Relaxed point defects in LuU2Zr2C5 (R-3m)

Each is one defect in a periodic cell, named by the atoms that it adds and removes. Nearby atoms may have rearranged, and its site needn't be the most stable one. Unless it was free, the lattice is the bulk crystal's, which may come from another functional.

One interstitial H atom (C20HLu4U8Zr8, net moment 1 μB), relaxed in r2SCAN with the lattice free:
41
Lattice="6.8972 -0.0005 0.0003 3.4482 5.9712 0 1.7249 0.9948 14.0739" pbc="T T T"
C 1.73 0.993 1.516
C 5.176 0.993 1.516
C 3.453 3.978 1.517
C 6.902 3.978 1.602
U 3.452 1.99 2.864
U 6.901 1.984 2.875
U 5.171 4.979 2.873
U 8.631 4.979 2.873
C 5.178 2.987 4.288
C 8.624 2.985 4.291
C 6.9 5.971 4.29
C 10.35 5.973 4.299
Zr 1.729 0.995 5.735
Zr 5.176 0.994 5.735
Zr 3.452 3.98 5.735
Zr 6.901 3.98 5.733
C 3.455 1.992 7.036
C 6.897 1.991 7.039
C 5.176 4.971 7.039
C 8.625 4.975 7.032
Zr 5.177 2.985 8.326
Zr 8.625 2.987 8.336
Zr 6.902 5.97 8.338
Zr 10.347 5.97 8.338
C 1.729 0.996 9.774
C 5.176 0.964 9.788
C 3.424 3.993 9.788
C 6.928 3.993 9.787
U 3.458 1.993 11.187
U 6.896 1.993 11.188
U 5.176 4.968 11.187
U 8.625 4.974 11.211
C 8.626 2.913 12.471
C 6.84 6.01 12.472
C 10.412 6.01 12.475
C 5.178 2.986 12.57
H 8.626 4.975 13.33
Lu 1.729 0.996 14.058
Lu 6.916 3.987 14.059
Lu 10.336 3.988 14.059
Lu 8.626 6.948 14.064
